Relaxed structures: I41/amd YSi2(001) on Pm-3m ThRh3(100)

5 cells of YSi2(001) on 5 of ThRh3(100), with [210] along [012]; the film is strained by +3.6% and +3.6% in the plane and −5.6% along its normal. The learned potential PET-MAD placed the film on the substrate, for up to three pairs of terminations. DFT then relaxed up to 6 Å on each side of the interface, with the rest of the substrate held and the rest of the film rigid, and the same atoms of each slab alone.

The interface (45 Rh, 40 Si, 15 Th and 20 Y atoms), relaxed in r2SCAN+rVV10:
120
Lattice="4.0949 8.1897 0 -8.1897 4.0949 0 0 0 38.4" pbc="T T F"
Th -8.187 4.094 7.072
Th -4.092 4.094 7.072
Th 0.003 4.094 7.072
Th -4.092 8.189 7.072
Th 0.003 8.189 7.072
Rh -2.045 2.041 7.251
Rh -6.139 6.136 7.251
Rh -2.045 6.136 7.251
Rh 2.05 6.136 7.251
Rh -2.045 10.231 7.251
Rh -4.093 2.049 9.114
Rh 0.001 2.049 9.114
Rh -6.141 4.091 9.114
Rh -2.046 4.091 9.114
Rh -4.093 6.144 9.114
Rh 0.001 6.144 9.114
Rh -6.141 8.185 9.114
Rh -2.046 8.185 9.114
Rh 2.049 8.185 9.114
Rh -4.093 10.239 9.114
Th -0.001 0 11.166
Rh -2.047 2.049 11.185
Th -4.096 4.095 11.166
Th -0.001 4.095 11.166
Rh -6.142 6.144 11.185
Rh -2.047 6.144 11.185
Rh 2.048 6.144 11.185
Th -4.096 8.19 11.166
Th -0.001 8.19 11.166
Rh -2.047 10.239 11.185
Rh -4.053 2.042 13.223
Rh -0.04 2.053 13.223
Rh -6.156 4.119 13.219
Rh -2.052 4.064 13.225
Rh 2.021 4.079 13.198
Rh -4.059 6.125 13.2
Rh 0.01 6.141 13.226
Rh -2.033 8.194 13.181
Rh 2.051 8.228 13.225
Rh -4.171 10.262 13.209
Rh -2.091 10.233 15.038
Th -4.106 4.075 15.226
Th -0.06 4.089 15.234
Rh -6.133 6.149 15.182
Rh -2.048 6.172 15.214
Th -4.111 8.18 15.198
Th 0.065 8.188 15.237
Th -0.022 0.074 15.259
Rh 2.06 6.129 15.271
Rh -2.103 2.067 15.602
Si -1.365 10.106 17.212
Si -6.894 6.223 17.447
Rh 2.097 4.37 17.522
Si -2.161 5.392 17.51
Rh -4.407 6.201 17.518
Si 2.143 7.004 17.538
Rh -2.162 7.884 17.496
Rh -3.859 10.193 17.453
Rh 0.008 6.18 17.578
Rh -0.65 0.713 17.936
Rh -3.396 3.461 17.898
Rh -0.64 3.47 17.854
Rh -6.099 4.02 17.988
Rh 0.526 8.92 18.05
Si -4.118 8.24 18.742
Si -4.835 2.537 19.555
Y -1.905 2.175 20.095
Y 1.101 4.629 20.079
Y -1.232 7.75 20.099
Y -3.725 11.213 20.114
Y -4.534 5.453 20.185
Si 0.849 1.74 21.145
Si 1.587 7.492 21.079
Si -1.733 4.972 21.183
Si -4.04 8.371 21.191
Si -3.47 3.614 22.238
Si -2.214 9.69 22.194
Si -0.847 0.502 22.31
Si -0.03 6.21 22.312
Si -5.742 7.122 22.303
Y -0.433 3.375 23.47
Y -6.171 4.23 23.488
Y 2.858 5.851 23.464
Y -2.874 6.654 23.464
Y 0.425 9.063 23.49
Si -0.832 0.51 24.595
Si -3.289 3.786 24.595
Si -0.013 6.243 24.595
Si -5.746 7.062 24.595
Si -2.47 9.519 24.595
Si -2.05 2.157 25.715
Si 1.226 4.614 25.715
Si -4.507 5.433 25.715
Si -1.231 7.89 25.715
Si -3.688 11.166 25.715
Y 0.812 1.746 26.83
Y -4.921 2.565 26.83
Y -1.645 5.021 26.83
Y 1.631 7.478 26.83
Y -4.102 8.297 26.83
Si -2.051 2.154 27.998
Si 1.225 4.611 27.998
Si -4.508 5.43 27.998
Si -1.232 7.886 27.998
Si -3.689 11.162 27.998
Si -0.418 3.391 29.173
Si -6.151 4.21 29.173
Si 2.858 5.848 29.173
Si -2.875 6.667 29.173
Si 0.401 9.124 29.173
Y -0.822 0.518 30.389
Y -3.278 3.793 30.389
Y -0.003 6.25 30.389
Y -5.735 7.069 30.389
Y -2.459 9.526 30.389
Si -0.413 3.38 31.446
Si -6.146 4.199 31.446
Si 2.863 5.837 31.446
Si -2.87 6.656 31.446
Si 0.406 9.113 31.446

The strained slab of I41/amd YSi2(001) alone (40 Si and 20 Y atoms), relaxed in r2SCAN+rVV10:
60
Lattice="4.0949 8.1897 0 -8.1897 4.0949 0 0 0 25.6" pbc="T T F"
Si 0.769 1.771 6.536
Si -4.963 2.59 6.536
Si -1.688 5.047 6.535
Si 1.589 7.504 6.535
Si -4.144 8.323 6.536
Y -2.097 2.182 7.624
Y 1.178 4.639 7.624
Y -4.554 5.458 7.624
Y -1.278 7.915 7.623
Y -3.735 11.191 7.624
Si 0.767 1.774 8.793
Si -4.965 2.593 8.793
Si -1.689 5.05 8.793
Si 1.587 7.507 8.793
Si -4.146 8.326 8.793
Si -0.867 0.542 9.958
Si -3.324 3.818 9.958
Si -0.048 6.275 9.958
Si -5.781 7.093 9.958
Si -2.505 9.55 9.958
Y -0.46 3.408 11.12
Y -6.193 4.227 11.12
Y 2.816 5.865 11.12
Y -2.917 6.684 11.12
Y 0.359 9.141 11.12
Si -0.875 0.538 12.24
Si -3.332 3.814 12.24
Si -0.056 6.271 12.24
Si -5.789 7.09 12.24
Si -2.513 9.547 12.24
Si -2.093 2.185 13.361
Si 1.183 4.642 13.361
Si -4.55 5.461 13.361
Si -1.274 7.918 13.361
Si -3.731 11.194 13.361
Y 0.769 1.774 14.476
Y -4.964 2.593 14.476
Y -1.688 5.05 14.476
Y 1.588 7.507 14.476
Y -4.145 8.326 14.476
Si -2.094 2.182 15.644
Si 1.182 4.639 15.644
Si -4.551 5.458 15.644
Si -1.275 7.915 15.644
Si -3.732 11.191 15.644
Si -0.461 3.42 16.818
Si -6.194 4.238 16.818
Si 2.815 5.876 16.818
Si -2.918 6.695 16.818
Si 0.358 9.152 16.818
Y -0.864 0.546 18.034
Y -3.321 3.822 18.034
Y -0.045 6.279 18.034
Y -5.778 7.098 18.034
Y -2.502 9.555 18.034
Si -0.456 3.408 19.091
Si -6.189 4.227 19.091
Si 2.82 5.865 19.091
Si -2.913 6.684 19.091
Si 0.363 9.141 19.091
